Relaxed structures from a DFT study of SiOCH(CH2N(CH3)2)(CH3) adsorbed on Ni-terminated δ-Ni2Si(100) (axes b < a < c)

They can include metastable forms and reference structures, such as a clean host or a free molecule. Learned potentials proposed many of the starting structures, and made any amorphous part.

A slab (C5H12NNi48OSi25), relaxed in rev-vdW-DF2 with the first 32 atoms held:
92
Lattice="10.2355 0 0 -0.551 10.2207 0 0 0 25" pbc="T T F"
Ni 0.311 1.679 6
Ni 7.85 4.234 6
Ni 5.154 6.789 6
Ni 2.457 9.344 6
Ni 4.737 0.949 6.646
Ni 2.041 3.504 6.646
Ni 9.58 6.059 6.646
Ni 6.883 8.614 6.646
Si 9.008 0.055 6.872
Si 6.311 2.61 6.872
Si 3.615 5.165 6.872
Si 0.918 7.72 6.872
Si 2.542 1.332 7.232
Si -0.155 3.887 7.232
Si 7.384 6.443 7.232
Si 4.687 8.998 7.232
Ni 8.507 2.226 7.459
Ni 5.81 4.782 7.459
Ni 3.114 7.337 7.459
Ni 0.417 9.892 7.459
Ni 6.777 0.401 8.104
Ni 4.081 2.956 8.104
Ni 1.384 5.511 8.104
Ni 8.923 8.067 8.104
Ni 0.762 2.154 8.508
Ni 8.3 4.709 8.508
Ni 5.604 7.264 8.508
Ni 2.907 9.819 8.508
Ni 9.268 0.329 9.154
Ni 6.571 2.884 9.154
Ni 3.874 5.439 9.154
Ni 1.178 7.994 9.154
Si 5.001 1.22 9.312
Si 9.838 6.333 9.334
Si 2.293 3.784 9.42
Si 7.15 8.891 9.382
Si 8.725 2.479 9.774
Si 6.031 5.018 9.792
Si 3.347 7.581 9.789
Si 0.654 10.121 9.778
Ni 2.783 1.577 9.932
Ni 7.623 6.691 9.934
Ni 4.932 9.253 9.928
Ni 0.071 4.144 9.97
Ni 1.816 5.947 10.533
Ni 7.241 0.865 10.563
Ni 4.451 3.401 10.608
Ni 9.363 8.541 10.559
Ni 0.338 1.713 10.885
Ni 5.207 6.853 11.019
Ni 7.883 4.235 11.063
Ni 2.461 9.365 11.07
Ni 4.767 0.94 11.534
Ni 9.566 6.101 11.561
Ni 6.856 8.581 11.619
Ni 1.951 3.415 11.686
Si 2.647 1.263 12.243
Si 6.283 2.572 12.206
Ni 5.767 4.789 12.2
Ni 3.117 7.278 12.23
Ni 8.547 2.176 12.331
Si 9.979 3.993 12.313
Si 3.511 5.043 12.258
Si 7.386 6.416 12.271
Si 0.885 7.711 12.278
Si 4.652 8.994 12.26
Ni 0.357 9.939 12.29
Si 8.319 10.133 12.451
Ni 6.708 0.384 12.923
Ni 1.342 5.526 12.891
Ni 8.913 8.007 12.948
Ni 4.103 2.909 13.039
Si 0.324 1.703 13.268
H 2.493 0.976 14.794
O 0.685 1.996 14.865
N 4.128 2.935 15.105
H 5.789 4.255 15.11
H 4.198 5.056 15.209
H 4.508 0.846 15.298
H 5.954 1.882 15.256
H 2.21 3.776 15.281
C 1.936 1.642 15.481
C 4.785 4.194 15.549
C 4.925 1.803 15.635
C 2.76 2.925 15.709
H 0.501 10.196 16.529
H 4.943 1.833 16.742
H 4.859 4.21 16.654
C 1.628 0.882 16.761
H 2.874 3.104 16.798
H 2.559 0.587 17.268
H 1.039 1.509 17.446

A slab (C5H12NNi48OSi25), relaxed in rev-vdW-DF2 with the first 32 atoms held:
92
Lattice="10.2355 0 0 -0.551 10.2207 0 0 0 25" pbc="T T F"
Ni 0.311 1.679 6
Ni 7.85 4.234 6
Ni 5.154 6.789 6
Ni 2.457 9.344 6
Ni 4.737 0.949 6.646
Ni 2.041 3.504 6.646
Ni 9.58 6.059 6.646
Ni 6.883 8.614 6.646
Si 9.008 0.055 6.872
Si 6.311 2.61 6.872
Si 3.615 5.165 6.872
Si 0.918 7.72 6.872
Si 2.542 1.332 7.232
Si -0.155 3.887 7.232
Si 7.384 6.443 7.232
Si 4.687 8.998 7.232
Ni 8.507 2.226 7.459
Ni 5.81 4.782 7.459
Ni 3.114 7.337 7.459
Ni 0.417 9.892 7.459
Ni 6.777 0.401 8.104
Ni 4.081 2.956 8.104
Ni 1.384 5.511 8.104
Ni 8.923 8.067 8.104
Ni 0.762 2.154 8.508
Ni 8.3 4.709 8.508
Ni 5.604 7.264 8.508
Ni 2.907 9.819 8.508
Ni 9.268 0.329 9.154
Ni 6.571 2.884 9.154
Ni 3.874 5.439 9.154
Ni 1.178 7.994 9.154
Si 4.998 1.221 9.329
Si 9.836 6.334 9.307
Si 2.304 3.772 9.431
Si 7.146 8.898 9.387
Si 8.72 2.476 9.78
Si 6.04 5.029 9.79
Si 3.342 7.569 9.791
Si 0.655 10.122 9.773
Ni 0.074 4.142 9.944
Ni 7.625 6.701 9.928
Ni 4.927 9.251 9.935
Ni 2.787 1.572 9.964
Ni 4.489 3.413 10.534
Ni 7.229 0.871 10.565
Ni 1.814 5.902 10.611
Ni 9.359 8.545 10.556
Ni 0.337 1.705 10.873
Ni 5.226 6.858 11.02
Ni 7.868 4.237 11.075
Ni 2.464 9.373 11.058
Ni 9.569 6.096 11.529
Ni 4.791 0.94 11.555
Ni 6.868 8.604 11.628
Ni 1.937 3.396 11.708
Ni 5.746 4.788 12.227
Si 3.492 5.053 12.249
Ni 3.134 7.293 12.206
Si 0.893 7.701 12.171
Si 2.666 1.219 12.295
Ni 8.567 2.169 12.308
Si 6.309 2.583 12.273
Si 9.988 4.011 12.267
Si 7.382 6.415 12.26
Si 4.67 9 12.273
Ni 0.355 9.936 12.302
Si 8.332 10.144 12.535
Ni 4.094 2.91 12.89
Ni 8.921 7.999 12.919
Ni 6.718 0.399 12.956
Ni 1.337 5.551 13.043
Si 0.403 1.767 13.241
H 2.325 3.306 14.647
O 0.679 2.065 14.857
N 1.286 5.598 15.112
H 9.619 6.539 15.128
H 0.78 7.657 15.171
H 9.956 4.215 15.345
H 2.998 6.83 15.251
C 1.55 3.061 15.407
H 3.342 5.091 15.363
C 0.39 6.7 15.542
C 0.747 4.341 15.717
C 2.638 5.878 15.661
H 2.796 1.567 16.34
C 2.222 2.458 16.63
H 0.331 6.734 16.647
H 0.692 4.492 16.814
H 2.594 5.938 16.765
H 2.908 3.183 17.092
H 1.468 2.164 17.376

A slab (C5H12NNi48OSi25), relaxed in rev-vdW-DF2 with the first 32 atoms held:
92
Lattice="10.2355 0 0 -0.551 10.2207 0 0 0 25" pbc="T T F"
Ni 0.311 1.679 6
Ni 7.85 4.234 6
Ni 5.154 6.789 6
Ni 2.457 9.344 6
Ni 4.737 0.949 6.646
Ni 2.041 3.504 6.646
Ni 9.58 6.059 6.646
Ni 6.883 8.614 6.646
Si 9.008 0.055 6.872
Si 6.311 2.61 6.872
Si 3.615 5.165 6.872
Si 0.918 7.72 6.872
Si 2.542 1.332 7.232
Si -0.155 3.887 7.232
Si 7.384 6.443 7.232
Si 4.687 8.998 7.232
Ni 8.507 2.226 7.459
Ni 5.81 4.782 7.459
Ni 3.114 7.337 7.459
Ni 0.417 9.892 7.459
Ni 6.777 0.401 8.104
Ni 4.081 2.956 8.104
Ni 1.384 5.511 8.104
Ni 8.923 8.067 8.104
Ni 0.762 2.154 8.508
Ni 8.3 4.709 8.508
Ni 5.604 7.264 8.508
Ni 2.907 9.819 8.508
Ni 9.268 0.329 9.154
Ni 6.571 2.884 9.154
Ni 3.874 5.439 9.154
Ni 1.178 7.994 9.154
Si 4.997 1.217 9.343
Si 2.303 3.776 9.3
Si 9.833 6.334 9.311
Si 7.137 8.89 9.344
Si 8.739 2.461 9.787
Si 6.035 5.023 9.791
Si 3.343 7.568 9.781
Si 0.647 10.141 9.774
Ni 2.776 1.593 9.944
Ni 0.083 4.139 9.896
Ni 7.612 6.691 9.919
Ni 4.921 9.238 9.937
Ni 7.204 0.84 10.536
Ni 4.501 3.4 10.534
Ni 9.326 8.53 10.531
Ni 1.807 5.941 10.614
Ni 0.36 1.723 11.046
Ni 7.876 4.259 11.044
Ni 2.499 9.374 11.033
Ni 5.177 6.812 11.061
Ni 2.002 3.531 11.546
Ni 9.558 6.023 11.532
Ni 4.734 0.933 11.57
Ni 6.862 8.588 11.577
Si 0.855 7.667 12.032
Si 2.548 1.276 12.248
Ni 8.498 2.18 12.234
Si -0.207 3.879 12.198
Si 3.602 5.155 12.194
Si 7.362 6.414 12.245
Ni 0.389 9.873 12.219
Si 6.276 2.521 12.259
Ni 5.802 4.728 12.258
Ni 3.075 7.332 12.266
Si 4.675 8.979 12.267
Si 8.387 10.191 12.306
Ni 6.747 0.353 12.911
Ni 4.052 2.904 12.913
Ni 8.896 8.007 12.872
Ni 1.307 5.437 13.122
Si 2.242 3.557 13.886
H 9.31 7.088 14.645
H 0.629 8.012 14.84
H 9.345 4.67 14.9
N 0.78 5.914 15.143
C 0.021 7.185 15.227
H 9.197 2.259 15.319
O 1.531 2.994 15.261
H 2.589 6.906 15.571
C -0.124 4.846 15.671
H 2.594 5.184 16.013
C 1.985 6.095 15.996
C 0.517 3.528 16.121
C 9.669 2.473 16.291
H -0.256 7.393 16.279
H 9.596 5.238 16.571
H 10.108 1.544 16.678
H 8.892 2.815 16.992
H 1.688 6.356 17.029
H 1.021 3.699 17.09

A slab (C5H12NNi48OSi25), relaxed in rev-vdW-DF2 with the first 32 atoms held:
92
Lattice="10.2355 0 0 -0.551 10.2207 0 0 0 25" pbc="T T F"
Ni 0.311 1.679 6
Ni 7.85 4.234 6
Ni 5.154 6.789 6
Ni 2.457 9.344 6
Ni 4.737 0.949 6.646
Ni 2.041 3.504 6.646
Ni 9.58 6.059 6.646
Ni 6.883 8.614 6.646
Si 9.008 0.055 6.872
Si 6.311 2.61 6.872
Si 3.615 5.165 6.872
Si 0.918 7.72 6.872
Si 2.542 1.332 7.232
Si -0.155 3.887 7.232
Si 7.384 6.443 7.232
Si 4.687 8.998 7.232
Ni 8.507 2.226 7.459
Ni 5.81 4.782 7.459
Ni 3.114 7.337 7.459
Ni 0.417 9.892 7.459
Ni 6.777 0.401 8.104
Ni 4.081 2.956 8.104
Ni 1.384 5.511 8.104
Ni 8.923 8.067 8.104
Ni 0.762 2.154 8.508
Ni 8.3 4.709 8.508
Ni 5.604 7.264 8.508
Ni 2.907 9.819 8.508
Ni 9.268 0.329 9.154
Ni 6.571 2.884 9.154
Ni 3.874 5.439 9.154
Ni 1.178 7.994 9.154
Si 2.297 3.786 9.308
Si 7.149 8.886 9.329
Si 5.004 1.22 9.395
Si 9.845 6.345 9.393
Si 8.734 2.472 9.794
Si 6.034 5.009 9.798
Si 3.347 7.564 9.781
Si 0.631 10.136 9.783
Ni 2.772 1.589 9.908
Ni 0.083 4.146 9.926
Ni 7.623 6.692 9.936
Ni 4.932 9.235 9.938
Ni 7.181 0.853 10.537
Ni 4.503 3.347 10.62
Ni 1.824 5.988 10.563
Ni 9.371 8.54 10.57
Ni 2.484 9.366 10.885
Ni 7.915 4.299 11.027
Ni 0.322 1.664 11.081
Ni 5.143 6.803 11.065
Ni 2.022 3.53 11.525
Ni 4.654 0.853 11.645
Ni 9.564 6.048 11.632
Ni 6.923 8.593 11.552
Si 2.457 1.422 12.197
Ni 8.436 2.222 12.232
Ni 5.816 4.727 12.224
Si 3.575 5.121 12.221
Si 4.784 8.884 12.248
Si 8.999 0.015 12.276
Si 6.184 2.497 12.303
Si -0.167 3.853 12.25
Si 7.357 6.434 12.27
Ni 3.042 7.371 12.347
Ni 0.481 9.818 12.34
Si 0.784 7.573 12.585
Ni 6.778 0.339 12.885
Ni 1.376 5.427 12.931
Ni 4.011 2.93 13.047
Ni 8.851 8.055 12.96
Si 2.546 9.432 13.269
H 5.354 0.434 14.402
O 2.867 10.028 14.807
H 1.715 3.392 14.883
H 1.951 1.628 15.077
N 3.737 2.791 15.106
H 3.515 4.898 15.227
C 4.653 0.346 15.275
C 2.288 2.616 15.409
H 5.192 4.312 15.413
C 4.143 4.111 15.666
H 4.906 8.645 15.82
C 4.512 1.754 15.859
H 5.541 2.132 15.965
C 4.722 9.621 16.292
H 2.125 2.708 16.5
H 5.684 10.013 16.657
H 4.014 4.113 16.766
H 4.073 1.69 16.876
H 4.045 9.477 17.147
